Relaxed structures: Ba0.5Sr0.5TiO3/SrTiO3 on SrTiO3(001)

Each layer is strained to the substrate's lattice, and an alloy is one ordered cell. In a superlattice, the layers' middles were held while the interfaces relaxed.

Bulk SrTiO3, strained in its (001) plane, started from a⁻a⁻c⁻ tilts (SrTiO3), relaxed in r2SCAN:
{"group": "C2/c", "cell": {"a": 9.56, "b": 5.524, "c": 5.524, "beta": 125.21}, "sites": [["O", "4e", 0, 0.2693, 0.25], ["O", "8f", 0.2404, 0.0095, 0.2309], ["Sr", "4e", 0, 0.2498, 0.75], ["Ti", "4d", 0.25, 0.25, 0.5]]}

A superlattice of the two layers (5 Ba, 72 O, 19 Sr and 24 Ti atoms), relaxed in r2SCAN:
120
Lattice="5.524 0 0 0 5.524 0 0 0 47.2597" pbc="T T T"
Ti 0.001 0 -0.004
O 4.158 1.393 0.011
Ti 2.769 2.762 -0.004
O 4.158 4.13 0.01
O 0.016 -0.001 1.992
Ba 2.764 0 1.985
Sr -0.001 2.762 1.999
O 2.738 2.762 1.992
Ti 0.001 0 3.979
O 1.359 1.402 3.987
O 4.164 1.402 3.972
Ti 2.759 2.762 3.979
O 1.359 4.122 3.987
O 4.164 4.121 3.972
Ba 2.762 0 5.969
O 5.52 0 5.97
O 2.766 2.762 5.97
Sr 5.523 2.762 5.971
Ti 0 0 7.959
O 1.36 1.402 7.959
O 4.164 1.402 7.959
Ti 2.762 2.762 7.959
O 1.36 4.122 7.959
O 4.164 4.122 7.959
O 0 0 9.949
Ba 2.762 0 9.949
Sr 0 2.762 9.949
O 2.762 2.762 9.949
Ti 0 0 11.939
O 1.36 1.402 11.939
O 4.164 1.402 11.939
Ti 2.762 2.762 11.939
O 1.36 4.122 11.939
O 4.164 4.122 11.939
O 0 0 13.929
Ba 2.762 0 13.929
Sr 0 2.762 13.929
O 2.762 2.762 13.929
Ti 0 0 15.923
O 1.359 1.402 15.918
O 4.163 1.402 15.929
Ti 2.758 2.762 15.924
O 1.359 4.122 15.918
O 4.163 4.122 15.929
O 0.012 0 17.915
Ba 2.762 0 17.922
O 2.74 2.762 17.915
Sr 5.522 2.762 17.906
Ti 5.522 0 19.915
O 4.154 1.394 19.903
Ti 2.767 2.762 19.915
O 4.154 4.131 19.903
O 1.371 1.389 19.953
O 1.371 4.135 19.953
Sr 2.76 0 21.875
O 5.465 0 21.868
O 2.812 2.762 21.868
Sr 5.523 2.762 21.859
Ti 0.003 0 23.824
O 1.376 1.381 23.773
Ti 2.758 2.762 23.825
O 1.377 4.144 23.774
O 4.137 1.38 23.875
O 4.138 4.143 23.876
O 0.084 0.001 25.781
Sr 2.761 0 25.779
O 2.67 2.762 25.781
Sr 5.521 2.762 25.778
Ti 5.519 0 27.736
O 4.14 1.38 27.663
Ti 2.763 2.762 27.736
O 4.142 4.142 27.663
O 1.378 1.382 27.809
O 1.38 4.144 27.808
Sr 2.758 0 29.69
O 5.409 0 29.692
Sr 0.002 2.762 29.689
O 2.875 2.762 29.692
Ti 0 0 31.647
O 1.38 1.382 31.558
Ti 2.762 2.762 31.647
O 1.382 4.144 31.558
O 4.142 1.38 31.735
O 4.144 4.142 31.735
O 0.124 0 33.598
Sr 2.764 0 33.598
O 2.638 2.762 33.598
Sr 5.522 2.762 33.598
Ti 0 0 35.55
O 4.142 1.38 35.462
Ti 2.762 2.762 35.55
O 4.144 4.142 35.462
O 1.38 1.382 35.638
O 1.382 4.144 35.638
Sr 2.76 0 37.501
O 5.4 0 37.501
Sr 0.002 2.762 37.501
O 2.886 2.762 37.501
O 1.38 1.382 39.374
O 1.382 4.144 39.373
Ti 5.521 0 39.451
O 4.142 1.38 39.531
Ti 2.765 2.762 39.451
O 4.144 4.142 39.531
O 0.096 0 41.403
Sr 2.763 0 41.404
O 2.666 2.762 41.403
Sr 5.523 2.762 41.405
O 4.143 1.381 43.298
O 4.143 4.144 43.299
Ti 0.005 0 43.353
O 1.383 1.38 43.41
Ti 2.758 2.762 43.353
O 1.382 4.143 43.41
Sr 2.764 0 45.299
O 5.465 0 45.307
Sr 0.001 2.762 45.313
O 2.821 2.761 45.307
O 1.375 1.388 47.215
O 1.375 4.135 47.215
